Relaxed point defects in AsSi2H4 (Fddd)

Each is one defect in a periodic cell, named by the atoms that it adds and removes. Nearby atoms may have rearranged, and its site needn't be the most stable one. Unless it was free, the lattice is the bulk crystal's, which may come from another functional.

One Si vacancy (As16H64Si31), relaxed in r2SCAN:
111
Lattice="10.2879 0 0 -15.4319 0 12.9611 0 -26.0459 0" pbc="T T T"
H 8.484 -3.283 0.036
H 6.775 -14.339 0.143
H 0.728 -18.092 0.218
H 4.91 -16.819 0.196
H 2.726 -15.798 0.214
H 0.333 -4.368 0.284
H 2.604 -2.192 0.27
Si 1.434 -1.279 0.303
H 1.909 -25.923 0.407
H 6.198 -5.225 0.49
Si 1.715 -19.055 0.777
Si 5.771 -13.46 0.801
Si 7.19 -6.211 1
Si -0.772 -3.7 1.024
Si 3.82 -16.319 1.076
H 0.965 -20.164 1.424
H 6.495 -12.34 1.458
H 6.447 -7.306 1.678
H 6.938 -16.707 2.088
As -0.005 -1.754 2.12
H 0.885 -15.731 2.282
H 6.65 -2.74 2.328
H 2.285 -3.985 2.381
As 3.069 -18.083 2.459
As 4.562 -14.582 2.498
As -1.631 -5.247 2.592
Si 6.412 -15.876 3.203
Si 1.338 -16.71 3.307
Si 1.679 -2.95 3.26
Si -3.223 -3.691 3.394
As -0.556 -17.976 3.945
As 3.367 -1.42 3.891
As -2.108 -14.5 3.963
As 5.113 -4.81 4.121
H -4.348 -16.784 4.282
H 1.08 -3.622 4.443
H 1.892 -15.956 4.462
H -2.582 -2.916 4.49
H 1.251 -25.338 4.829
H 1.367 -20.21 5.026
H -4.15 -12.376 5.043
Si -1.306 -16.234 5.356
Si -5.939 -2.963 5.384
H -3.179 -6.841 5.469
Si 1.982 -0.389 5.518
Si 0.564 -19.14 5.674
Si -3.396 -13.491 5.674
Si -4.176 -5.866 5.986
H -4.831 -2.282 6.104
H 0.974 -1.343 6.057
H -2.374 -16.762 6.245
H -0.21 -15.7 6.207
H -6.586 -7.904 6.236
H -4.379 -14.435 6.273
H -1.922 -20.99 6.377
H 1.492 -18.264 6.44
H -6.912 -3.465 6.392
H 1.932 -22.458 6.597
H -0.217 -23.549 6.681
H -1.013 -11.695 6.741
H -3.132 -9.454 6.673
H -6.108 -24.532 6.81
H -5.268 -10.557 6.848
H -3.471 -4.911 6.884
Si -1.003 -20.093 7.129
Si -5.853 -6.999 7.162
Si -7.075 -25.552 7.3
Si -1.991 -12.641 7.345
Si 0.881 -22.984 7.509
Si -4.152 -9.963 7.63
H -6.825 -6.023 7.721
H -1.815 -19.019 7.759
H -1.23 -13.754 7.972
H -6.306 -0.594 7.959
H -7.484 -9.964 8.333
H -2.329 -23.253 8.55
H -1.079 -9.31 8.664
H -6.453 -22.239 8.767
As -8.555 -24.671 8.927
As -10.15 -21.204 8.878
As -4.891 -8.168 8.98
As -3.276 -11.629 9.057
Si -6.863 -9.349 9.535
Si -1.752 -22.41 9.631
Si -6.947 -23.178 9.81
Si -1.526 -10.204 9.766
As -3.442 -20.927 10.363
As -9.948 -11.474 10.469
H -6.457 -10.44 10.462
As -8.493 -7.953 10.533
As -5.077 -24.383 10.614
H -11.59 -23.306 10.731
H -7.601 -22.388 10.884
H -12.338 -9.361 10.873
H -11.63 -18.806 11.366
H -11.861 -13.735 11.502
H -6.255 -5.986 11.508
H -5.874 -24.922 11.791
Si -4.329 -22.519 11.869
Si -9.208 -9.744 11.9
Si -12.376 -19.913 12.021
H -4.482 -1.435 12.007
Si -11.145 -12.612 12.163
Si -7.017 -7.081 12.164
H -5.436 -21.872 12.619
H -11.385 -20.865 12.592
H -8.093 -10.266 12.733
H -6.044 -8.095 12.652
H -13.595 -22.983 12.846
H -12.157 -11.743 12.824
H -10.288 -9.269 12.805
